Relaxed structures from a DFT study of Al on Ga's site at the threading edge (a-type) dislocation in GaN (P63mc)

They can include metastable forms and reference structures, such as a clean host or a free molecule. Learned potentials proposed many of the starting structures, and made any amorphous part.

Carriers that the clean core traps (340 Ga and 340 N atoms, charge -2), relaxed in r2SCAN with forces of up to 0.23 eV/Å left:
680
Lattice="27.1075 0 -0.0001 1.6682 27.6389 -0.0003 0 0 10.3674" pbc="T T T"
Ga 19.481 0.185 0.001
Ga 22.838 0.225 0
Ga 16.121 0.28 0.001
Ga 26.236 0.379 0
Ga 12.719 0.482 0.001
Ga 2.537 0.555 0
Ga 5.94 0.701 0.001
Ga 9.314 0.674 0.001
Ga 7.634 3.465 0.001
Ga 18.027 8.42 0
Ga 21.158 8.378 -0.001
Ga 14.936 8.548 -0.001
Ga 19.621 11.165 0
Ga 22.696 11.164 0
Ga 16.576 11.29 0
Ga 13.751 17.235 0
Ga 4.52 17.373 0
Ga 7.614 17.424 0
Ga 10.704 17.377 0.001
Ga 15.435 19.964 -0.001
Ga 2.879 20.086 -0.001
Ga 12.338 20.104 0.001
Ga 6.032 20.169 0
Ga 9.194 20.175 0.001
Ga 21.12 22.294 0.035
Ga 17.546 22.562 -0.001
Ga 7.614 22.911 -0.001
Ga 10.888 22.882 -0.001
Ga 19.436 25.123 0.005
Ga 22.844 25.095 0.005
Ga 16.007 25.344 0.002
Ga 26.28 25.28 0.001
Ga 2.576 25.458 0
Ga 12.621 25.536 0
Ga 5.945 25.592 0
Ga 9.28 25.624 0
Ga 21.166 19.281 0.094
N 18.028 8.429 1.948
N 21.158 8.383 1.948
N 24.293 8.433 1.947
N 14.936 8.566 1.946
N 27.396 8.576 1.944
N 3.308 8.804 1.933
N 11.921 8.782 1.936
N 6.136 9.189 1.885
N 9.093 9.169 1.888
N 19.626 11.177 1.94
N 22.692 11.176 1.939
N 16.587 11.309 1.941
N 25.737 11.306 1.939
N 1.623 11.538 1.937
N 13.598 11.532 1.94
N 4.563 11.827 1.922
N 10.664 11.815 1.924
N 7.618 11.939 1.918
N 21.158 13.921 1.927
N 18.143 14.034 1.932
N 24.178 14.021 1.93
N 15.175 14.288 1.94
N 27.15 14.28 1.938
N 3.023 14.522 1.935
N 12.199 14.521 1.937
N 6.072 14.658 1.933
N 9.157 14.657 1.934
N 19.674 16.716 1.913
N 22.646 16.697 1.91
N 16.749 17.038 1.936
N 25.571 17.016 1.934
N 1.459 17.242 1.939
N 13.757 17.254 1.941
N 4.516 17.383 1.941
N 7.614 17.432 1.942
N 10.708 17.389 1.942
N 21.169 19.483 1.915
N 23.906 19.749 1.922
N 18.414 19.775 1.926
N 26.899 19.947 1.936
N 15.416 19.975 1.94
N 2.887 20.086 1.944
N 12.33 20.107 1.946
N 6.033 20.166 1.947
N 9.192 20.174 1.948
N 19.483 0.166 1.968
N 22.837 0.201 1.966
N 16.124 0.255 1.968
N 26.234 0.344 1.963
N 12.722 0.45 1.967
N 2.534 0.519 1.964
N 9.315 0.649 1.971
N 5.939 0.675 1.971
N 17.843 2.916 1.963
N 21.153 2.888 1.962
N 24.481 2.947 1.961
N 14.504 3.033 1.964
N 0.744 3.084 1.961
N 11.102 3.234 1.968
N 4.161 3.272 1.966
N 7.634 3.452 1.984
N 19.53 5.626 1.957
N 22.784 5.633 1.956
N 16.273 5.698 1.958
N 26.058 5.718 1.957
N 2.267 5.879 1.958
N 12.98 5.85 1.961
N 9.592 6.123 1.969
N 5.667 6.154 1.966
N 21.129 22.311 2.004
N 17.549 22.54 1.966
N 24.737 22.501 1.963
N 14.177 22.748 1.958
N 28.127 22.697 1.955
N 4.333 22.834 1.956
N 7.613 22.894 1.957
N 10.885 22.866 1.958
N 19.436 25.106 1.976
N 22.847 25.079 1.976
N 26.282 25.247 1.965
N 16.007 25.315 1.967
N 2.577 25.426 1.961
N 12.62 25.511 1.965
N 5.943 25.566 1.963
N 9.279 25.601 1.964
Ga 19.491 2.015 2.592
Ga 22.826 2.046 2.592
Ga 16.15 2.104 2.592
Ga 26.196 2.181 2.592
Ga 12.762 2.296 2.594
Ga 2.492 2.36 2.594
Ga 5.926 2.539 2.598
Ga 9.335 2.513 2.598
Ga 21.157 4.728 2.592
Ga 17.882 4.757 2.591
Ga 24.441 4.786 2.59
Ga 0.653 4.919 2.589
Ga 14.586 4.874 2.59
Ga 4.042 5.114 2.59
Ga 11.217 5.078 2.592
Ga 7.647 5.33 2.63
Ga 16.433 7.535 2.593
Ga 19.578 7.464 2.593
Ga 22.741 7.47 2.593
Ga 25.895 7.553 2.592
Ga 1.895 7.699 2.59
Ga 13.336 7.676 2.592
Ga 4.902 7.911 2.585
Ga 10.327 7.888 2.588
Ga 21.158 10.215 2.592
Ga 18.069 10.263 2.593
Ga 24.252 10.266 2.592
Ga 15.021 10.405 2.592
Ga 27.308 10.413 2.591
Ga 3.196 10.639 2.586
Ga 12.03 10.622 2.587
Ga 6.117 10.97 2.585
Ga 9.11 10.956 2.586
Ga 19.623 13 2.589
Ga 22.693 12.998 2.589
Ga 16.59 13.142 2.59
Ga 25.734 13.137 2.589
Ga 1.607 13.379 2.587
Ga 13.614 13.376 2.588
Ga 4.582 13.636 2.589
Ga 10.643 13.627 2.59
Ga 7.615 13.736 2.589
Ga 21.155 15.728 2.581
Ga 24.19 15.841 2.583
Ga 18.129 15.857 2.583
Ga 15.187 16.134 2.588
Ga 27.137 16.124 2.586
Ga 3.024 16.349 2.59
Ga 12.197 16.351 2.591
Ga 6.076 16.476 2.591
Ga 9.151 16.476 2.592
Ga 19.716 18.53 2.561
Ga 22.606 18.504 2.558
Ga 16.851 18.887 2.587
Ga 25.466 18.861 2.584
Ga 1.376 19.078 2.588
Ga 13.837 19.092 2.59
Ga 4.478 19.213 2.59
Ga 10.745 19.22 2.591
Ga 7.614 19.261 2.591
Ga 19.205 21.495 2.577
Ga 23.074 21.456 2.574
Ga 26.5 21.749 2.577
Ga 15.795 21.784 2.58
Ga 2.713 21.911 2.584
Ga 12.498 21.936 2.587
Ga 5.987 21.998 2.588
Ga 9.241 22.007 2.589
Ga 21.137 24.173 2.592
Ga 24.607 24.328 2.588
Ga 17.672 24.372 2.589
Ga 28.025 24.524 2.588
Ga 14.27 24.583 2.589
Ga 4.289 24.669 2.589
Ga 7.617 24.734 2.59
Ga 10.929 24.706 2.59
Ga 22.831 26.937 2.592
Ga 19.456 26.965 2.592
Ga 26.234 27.083 2.591
Ga 16.052 27.158 2.592
Ga 2.535 27.261 2.592
Ga 5.933 27.412 2.592
Ga 12.65 27.359 2.592
Ga 9.29 27.452 2.592
Ga 7.608 8.399 2.695
N 21.158 4.745 4.549
N 17.886 4.773 4.55
N 24.439 4.805 4.548
N 0.646 4.942 4.548
N 16.442 7.532 4.539
N 19.58 7.465 4.54
N 22.739 7.473 4.54
N 25.886 7.553 4.536
N 1.875 7.691 4.529
N 13.355 7.665 4.532
N 4.868 7.889 4.515
N 10.358 7.864 4.519
N 7.606 8.16 4.505
N 21.158 10.207 4.534
N 18.064 10.251 4.534
N 24.256 10.255 4.533
N 15.015 10.386 4.533
N 27.314 10.396 4.531
N 3.202 10.621 4.526
N 12.023 10.602 4.528
N 6.127 10.941 4.503
N 9.099 10.924 4.505
N 19.615 12.982 4.526
N 22.7 12.981 4.525
N 16.573 13.119 4.529
N 25.75 13.115 4.527
N 1.623 13.357 4.53
N 13.598 13.352 4.532
N 4.595 13.616 4.522
N 10.629 13.606 4.524
N 7.614 13.718 4.519
N 21.155 15.7 4.51
N 18.109 15.825 4.516
N 24.21 15.811 4.514
N 15.174 16.108 4.531
N 27.15 16.099 4.529
N 3.036 16.332 4.531
N 12.185 16.331 4.533
N 6.08 16.463 4.531
N 9.146 16.462 4.531
N 22.638 18.448 4.474
N 19.679 18.471 4.478
N 25.467 18.833 4.524
N 16.85 18.857 4.528
N 1.378 19.062 4.535
N 13.836 19.074 4.538
N 4.48 19.205 4.538
N 10.744 19.211 4.54
N 7.614 19.256 4.539
N 26.507 21.759 4.548
N 2.715 21.921 4.548
N 12.497 21.941 4.55
N 5.988 22.006 4.548
N 9.241 22.013 4.548
N 19.492 2.039 4.557
N 16.15 2.13 4.557
N 22.828 2.073 4.555
N 26.195 2.214 4.553
N 12.762 2.326 4.559
N 2.49 2.392 4.557
N 9.334 2.534 4.569
N 5.924 2.56 4.568
N 14.592 4.892 4.551
N 4.036 5.137 4.555
N 11.22 5.1 4.557
N 7.64 5.328 4.595
N 19.177 21.518 4.56
N 23.106 21.484 4.556
N 15.789 21.79 4.552
N 21.136 24.189 4.575
N 17.667 24.407 4.56
N 24.611 24.367 4.558
N 14.266 24.608 4.555
N 28.028 24.555 4.552
N 4.291 24.692 4.552
N 10.928 24.723 4.554
N 7.618 24.751 4.553
N 19.456 26.992 4.563
N 22.832 26.964 4.562
N 26.237 27.12 4.556
N 16.048 27.191 4.559
N 2.537 27.295 4.555
N 5.934 27.438 4.558
N 12.646 27.385 4.56
N 9.288 27.473 4.56
Ga 19.481 0.186 5.185
Ga 22.838 0.226 5.184
Ga 16.121 0.281 5.184
Ga 26.236 0.378 5.184
Ga 12.719 0.482 5.184
Ga 2.537 0.555 5.184
Ga 5.94 0.701 5.184
Ga 9.314 0.674 5.184
Ga 17.842 2.933 5.182
Ga 21.154 2.905 5.182
Ga 24.482 2.97 5.181
Ga 0.746 3.115 5.18
Ga 14.501 3.057 5.181
Ga 4.165 3.31 5.181
Ga 11.098 3.268 5.181
Ga 7.634 3.465 5.185
Ga 19.531 5.632 5.181
Ga 22.784 5.641 5.18
Ga 16.273 5.703 5.179
Ga 26.059 5.728 5.177
Ga 2.272 5.889 5.17
Ga 12.976 5.856 5.173
Ga 9.566 6.144 5.169
Ga 5.695 6.18 5.168
Ga 18.027 8.42 5.183
Ga 21.158 8.378 5.183
Ga 24.294 8.426 5.182
Ga 14.936 8.548 5.183
Ga 27.396 8.56 5.181
Ga 3.307 8.776 5.177
Ga 11.922 8.753 5.179
Ga 6.166 9.134 5.154
Ga 9.059 9.112 5.156
Ga 19.621 11.164 5.184
Ga 22.696 11.163 5.183
Ga 16.576 11.29 5.183
Ga 25.748 11.289 5.182
Ga 1.635 11.514 5.178
Ga 13.586 11.506 5.18
Ga 4.581 11.798 5.175
Ga 10.644 11.784 5.176
Ga 7.617 11.912 5.173
Ga 21.158 13.904 5.181
Ga 18.129 14.014 5.182
Ga 24.191 14.003 5.181
Ga 15.159 14.264 5.18
Ga 27.165 14.259 5.179
Ga 3.038 14.501 5.181
Ga 12.183 14.498 5.182
Ga 6.079 14.641 5.18
Ga 9.15 14.64 5.181
Ga 19.663 16.685 5.178
Ga 22.656 16.669 5.177
Ga 16.743 17.018 5.178
Ga 25.577 16.999 5.177
Ga 1.465 17.225 5.182
Ga 13.751 17.235 5.184
Ga 4.52 17.373 5.184
Ga 7.614 17.424 5.184
Ga 10.704 17.377 5.185
Ga 23.871 19.727 5.175
Ga 18.446 19.751 5.179
Ga 26.878 19.939 5.181
Ga 15.436 19.964 5.183
Ga 2.878 20.085 5.183
Ga 12.339 20.104 5.185
Ga 6.031 20.169 5.184
Ga 9.194 20.175 5.185
Ga 21.121 22.31 5.222
Ga 24.73 22.524 5.179
Ga 17.552 22.562 5.182
Ga 28.119 22.719 5.18
Ga 14.184 22.766 5.181
Ga 4.33 22.853 5.182
Ga 7.614 22.911 5.183
Ga 10.889 22.882 5.183
Ga 19.436 25.126 5.19
Ga 22.845 25.099 5.189
Ga 16.008 25.344 5.186
Ga 26.279 25.279 5.185
Ga 2.575 25.458 5.183
Ga 12.621 25.536 5.184
Ga 5.945 25.592 5.183
Ga 9.28 25.624 5.184
Ga 21.166 19.236 5.285
N 26.234 0.344 7.147
N 2.534 0.519 7.148
N 17.843 2.916 7.146
N 21.153 2.888 7.145
N 24.481 2.947 7.145
N 14.504 3.033 7.148
N 0.744 3.085 7.145
N 19.53 5.626 7.141
N 22.784 5.633 7.14
N 16.273 5.698 7.142
N 26.058 5.718 7.14
N 2.267 5.879 7.142
N 12.98 5.85 7.144
N 5.667 6.154 7.15
N 18.028 8.429 7.132
N 21.158 8.383 7.132
N 24.293 8.433 7.131
N 14.936 8.566 7.13
N 27.396 8.576 7.128
N 3.308 8.804 7.116
N 11.921 8.782 7.12
N 6.136 9.189 7.068
N 9.093 9.169 7.072
N 19.626 11.177 7.123
N 22.692 11.176 7.123
N 16.587 11.309 7.125
N 25.737 11.306 7.123
N 1.623 11.538 7.121
N 13.599 11.532 7.123
N 4.563 11.827 7.106
N 10.664 11.815 7.108
N 7.618 11.939 7.101
N 21.158 13.921 7.111
N 18.143 14.035 7.116
N 24.178 14.022 7.114
N 15.175 14.288 7.123
N 27.15 14.28 7.121
N 3.023 14.522 7.119
N 12.199 14.521 7.12
N 6.072 14.658 7.117
N 9.157 14.657 7.118
N 19.674 16.717 7.097
N 22.646 16.699 7.095
N 16.749 17.038 7.12
N 25.571 17.016 7.117
N 1.459 17.242 7.123
N 13.757 17.254 7.125
N 4.516 17.383 7.125
N 7.614 17.432 7.126
N 10.708 17.389 7.126
N 21.168 19.479 7.093
N 23.906 19.748 7.105
N 18.414 19.775 7.109
N 26.899 19.947 7.12
N 15.416 19.975 7.123
N 2.887 20.086 7.128
N 12.33 20.107 7.13
N 6.033 20.166 7.131
N 9.191 20.174 7.132
N 17.547 22.541 7.147
N 24.74 22.502 7.143
N 14.177 22.748 7.142
N 28.128 22.698 7.138
N 4.333 22.834 7.139
N 7.613 22.894 7.14
N 10.885 22.866 7.141
N 26.283 25.247 7.148
N 2.577 25.426 7.144
N 12.62 25.511 7.148
N 5.943 25.566 7.146
N 9.279 25.601 7.148
N 19.483 0.166 7.152
N 22.837 0.201 7.15
N 16.124 0.255 7.152
N 12.722 0.45 7.151
N 9.315 0.649 7.155
N 5.939 0.675 7.154
N 11.102 3.234 7.152
N 4.161 3.272 7.15
N 7.634 3.452 7.167
N 9.592 6.123 7.152
N 21.13 22.309 7.186
N 19.436 25.105 7.161
N 22.848 25.078 7.16
N 16.007 25.315 7.151
Ga 19.714 18.53 7.75
Ga 22.607 18.506 7.747
Ga 19.491 2.015 7.776
Ga 22.826 2.046 7.776
Ga 16.15 2.103 7.776
Ga 26.196 2.181 7.776
Ga 12.762 2.296 7.778
Ga 2.492 2.36 7.777
Ga 5.926 2.54 7.781
Ga 9.335 2.513 7.782
Ga 21.157 4.728 7.775
Ga 17.882 4.757 7.775
Ga 24.441 4.786 7.774
Ga 0.653 4.919 7.773
Ga 14.586 4.874 7.774
Ga 4.042 5.114 7.774
Ga 11.217 5.078 7.776
Ga 7.647 5.33 7.814
Ga 16.433 7.536 7.777
Ga 19.578 7.464 7.777
Ga 22.741 7.47 7.776
Ga 25.894 7.553 7.776
Ga 1.895 7.7 7.774
Ga 13.336 7.676 7.776
Ga 4.902 7.911 7.769
Ga 10.327 7.888 7.772
Ga 21.158 10.215 7.776
Ga 18.069 10.263 7.777
Ga 24.252 10.266 7.776
Ga 15.021 10.405 7.776
Ga 27.308 10.413 7.774
Ga 3.196 10.639 7.769
Ga 12.03 10.622 7.771
Ga 6.117 10.97 7.768
Ga 9.11 10.956 7.769
Ga 19.623 13 7.773
Ga 22.693 12.998 7.773
Ga 16.59 13.142 7.774
Ga 25.734 13.137 7.773
Ga 1.607 13.379 7.771
Ga 13.614 13.376 7.772
Ga 4.582 13.636 7.773
Ga 10.643 13.627 7.774
Ga 7.615 13.736 7.773
Ga 21.155 15.729 7.765
Ga 24.19 15.841 7.767
Ga 18.129 15.857 7.768
Ga 15.187 16.134 7.772
Ga 27.137 16.123 7.77
Ga 3.024 16.349 7.774
Ga 12.197 16.351 7.775
Ga 6.076 16.476 7.775
Ga 9.151 16.476 7.775
Ga 16.85 18.887 7.77
Ga 25.467 18.861 7.767
Ga 1.377 19.078 7.772
Ga 13.836 19.092 7.774
Ga 4.478 19.213 7.774
Ga 10.745 19.22 7.775
Ga 7.614 19.261 7.774
Ga 19.199 21.496 7.761
Ga 23.084 21.458 7.76
Ga 26.502 21.749 7.761
Ga 15.793 21.784 7.764
Ga 2.713 21.911 7.768
Ga 12.497 21.936 7.77
Ga 5.987 21.998 7.772
Ga 9.241 22.007 7.772
Ga 21.137 24.171 7.778
Ga 24.608 24.328 7.772
Ga 17.671 24.372 7.773
Ga 28.026 24.524 7.771
Ga 14.269 24.583 7.773
Ga 4.289 24.669 7.773
Ga 7.617 24.734 7.774
Ga 10.929 24.706 7.774
Ga 22.83 26.937 7.776
Ga 19.456 26.965 7.776
Ga 26.234 27.084 7.775
Ga 16.052 27.158 7.776
Ga 2.535 27.261 7.775
Ga 5.933 27.413 7.775
Ga 12.65 27.359 7.776
Ga 9.29 27.452 7.776
Ga 7.608 8.399 7.879
N 19.492 2.038 9.74
N 16.15 2.129 9.741
N 22.828 2.073 9.739
N 26.196 2.214 9.737
N 12.762 2.326 9.743
N 2.49 2.393 9.741
N 21.158 4.745 9.733
N 17.886 4.773 9.734
N 24.439 4.805 9.732
N 0.646 4.942 9.731
N 14.592 4.892 9.734
N 4.036 5.137 9.738
N 11.22 5.1 9.741
N 16.442 7.532 9.722
N 19.58 7.465 9.724
N 22.739 7.473 9.723
N 25.886 7.553 9.72
N 1.875 7.691 9.713
N 13.355 7.665 9.716
N 4.868 7.889 9.699
N 10.358 7.865 9.703
N 7.606 8.16 9.688
N 21.158 10.207 9.718
N 18.064 10.251 9.718
N 24.256 10.255 9.717
N 15.016 10.386 9.717
N 27.313 10.396 9.715
N 3.202 10.621 9.709
N 12.023 10.602 9.712
N 6.127 10.941 9.686
N 9.099 10.924 9.689
N 19.615 12.983 9.71
N 22.699 12.981 9.709
N 16.574 13.119 9.713
N 25.749 13.116 9.711
N 1.623 13.357 9.713
N 13.598 13.352 9.715
N 4.595 13.616 9.706
N 10.629 13.606 9.708
N 7.614 13.718 9.703
N 21.155 15.702 9.693
N 18.111 15.828 9.7
N 24.207 15.813 9.698
N 15.174 16.107 9.715
N 27.15 16.098 9.713
N 3.036 16.331 9.715
N 12.185 16.331 9.716
N 6.08 16.463 9.714
N 9.146 16.462 9.715
N 19.683 18.477 9.666
N 22.633 18.455 9.662
N 25.469 18.832 9.707
N 16.847 18.856 9.711
N 1.379 19.061 9.719
N 13.834 19.074 9.721
N 4.481 19.205 9.722
N 10.743 19.21 9.723
N 7.614 19.256 9.723
N 19.159 21.519 9.741
N 23.128 21.484 9.738
N 15.784 21.79 9.735
N 26.513 21.759 9.732
N 2.716 21.921 9.731
N 12.495 21.941 9.733
N 5.988 22.006 9.731
N 9.241 22.013 9.732
N 17.665 24.407 9.744
N 24.613 24.367 9.741
N 14.265 24.608 9.739
N 28.029 24.555 9.736
N 4.291 24.692 9.736
N 10.927 24.724 9.738
N 7.618 24.751 9.737
N 19.456 26.99 9.747
N 22.832 26.962 9.746
N 26.238 27.121 9.739
N 16.047 27.191 9.742
N 2.538 27.295 9.739
N 5.934 27.438 9.742
N 12.646 27.385 9.743
N 9.288 27.473 9.743
N 9.334 2.534 9.753
N 5.924 2.56 9.752
N 7.64 5.328 9.778
N 21.136 24.182 9.76
Ga 6.166 9.134 10.337
Ga 9.059 9.112 10.34
Ga 17.842 2.933 10.366
Ga 21.154 2.905 10.366
Ga 24.482 2.97 10.365
Ga 0.746 3.115 10.364
Ga 14.501 3.057 10.365
Ga 4.165 3.31 10.364
Ga 11.098 3.268 10.365
Ga 19.531 5.632 10.365
Ga 22.784 5.641 10.364
Ga 16.273 5.703 10.362
Ga 26.059 5.728 10.361
Ga 2.272 5.889 10.354
Ga 12.976 5.856 10.356
Ga 9.566 6.144 10.353
Ga 5.695 6.18 10.351
Ga 24.294 8.426 10.366
Ga 27.396 8.56 10.364
Ga 3.307 8.776 10.361
Ga 11.922 8.753 10.363
Ga 25.748 11.289 10.366
Ga 1.635 11.514 10.362
Ga 13.586 11.506 10.364
Ga 4.581 11.798 10.359
Ga 10.644 11.784 10.36
Ga 7.617 11.912 10.357
Ga 21.158 13.906 10.365
Ga 18.13 14.016 10.365
Ga 24.19 14.005 10.365
Ga 15.159 14.264 10.364
Ga 27.165 14.258 10.362
Ga 3.038 14.501 10.364
Ga 12.183 14.498 10.365
Ga 6.079 14.641 10.364
Ga 9.15 14.64 10.365
Ga 19.666 16.692 10.361
Ga 22.652 16.676 10.359
Ga 16.743 17.018 10.362
Ga 25.577 16.998 10.361
Ga 1.465 17.225 10.366
Ga 23.876 19.727 10.358
Ga 18.442 19.752 10.362
Ga 26.879 19.939 10.364
Ga 24.737 22.524 10.364
Ga 28.122 22.72 10.364
Ga 14.182 22.766 10.365
Ga 4.331 22.853 10.366
